Relaxed structures: InP/In0.6875Al0.3125P on In0.6875Al0.3125P(001)

Each layer is strained to the substrate's lattice, and an alloy is one quasirandom cell.

Bulk InP, strained in its (001) plane (InP), relaxed in r2SCAN+rVV10:
{"group": "I-4m2", "cell": {"a": 4.068, "c": 6.033}, "sites": [["In", "2d", 0, 0.5, 0.75], ["P", "2b", 0, 0, 0.5]]}

A superlattice of the two layers (6 Al, 42 In and 48 P atoms), relaxed in r2SCAN:
96
Lattice="8.136 0 0 0 8.136 0 0 0 35.3251" pbc="T T T"
In 0.006 0.004 0.817
In 4.063 0.004 0.829
In 0.006 4.061 0.764
In 4.063 4.061 0.809
P 2.031 0.003 2.324
P 6.106 0.001 2.313
P 2.022 4.063 2.298
P 6.114 4.065 2.287
In 2.031 2.039 3.815
In 6.106 2.039 3.805
In 2.031 6.095 3.808
In 6.106 6.095 3.802
P 4.071 2.036 5.308
P 8.134 2.035 5.314
P 4.07 6.099 5.304
P 8.135 6.1 5.31
In -0.001 4.068 6.81
In 4.069 4.069 6.808
In -0.001 8.135 6.812
In 4.069 8.135 6.809
P 2.033 0 8.314
P 6.103 0 8.316
P 2.034 4.068 8.307
P 6.103 4.068 8.308
In 2.031 2.039 9.812
In 6.106 2.039 9.813
In 2.031 6.097 9.812
In 6.106 6.097 9.813
P 0 2.05 11.322
P 4.068 2.042 11.306
P 0 6.087 11.321
P 4.068 6.094 11.305
In -0.001 -0.001 12.798
In 4.069 -0.001 12.79
In 4.069 4.069 12.817
In -0.001 4.069 12.855
P 2.054 4.07 14.345
P 6.082 4.07 14.348
P 2.038 8.134 14.284
P 6.098 8.135 14.288
In 2.056 2.006 15.81
In 6.079 2.007 15.817
In 2.056 6.13 15.818
In 6.08 6.13 15.822
P 0.004 2.018 17.274
P 0.002 6.118 17.284
P 4.064 1.921 17.358
P 4.066 6.216 17.368
In 0.006 4.064 18.742
In 4.063 4.064 18.73
In 0.004 0.005 18.8
Al 4.064 0.005 18.763
P 2.156 0.006 20.185
P 5.98 0.015 20.167
P 2.038 4.065 20.227
P 6.098 4.054 20.207
In 2.075 2.035 21.721
In 6.061 2.035 21.714
In 2.077 6.103 21.707
In 6.063 6.102 21.662
P 8.117 6.113 23.118
P 8.133 2.027 23.165
P 4.094 5.997 23.242
P 4.071 2.138 23.288
Al 4.088 4.089 24.649
In 8.111 4.091 24.643
In 4.091 8.116 24.637
In 8.108 8.117 24.638
P 2.143 4.174 26.011
P 5.986 4.07 26.105
P 2.033 8.034 26.08
P 6.098 0.001 26.175
In 2.074 2.045 27.414
Al 6.065 2.039 27.419
Al 2.069 6.097 27.41
Al 6.068 6.099 27.414
P 0 6.076 28.622
P 8.034 2.058 28.716
P 4.174 1.941 28.846
P 4.069 6.196 28.751
In 8.116 8.11 30.15
In 4.089 4.092 30.204
In 8.114 4.093 30.198
Al 4.088 8.114 30.188
P 2.127 8.131 31.539
P 6.008 8.109 31.585
P 2.031 4.069 31.662
P 6.104 4.086 31.711
In 2.052 2 33.108
In 6.085 1.998 33.122
In 2.053 6.132 33.115
In 6.086 6.133 33.168
P 0.005 2.006 34.6
P 4.064 2.023 34.637
P 0.015 6.127 34.619
P 4.054 6.11 34.657
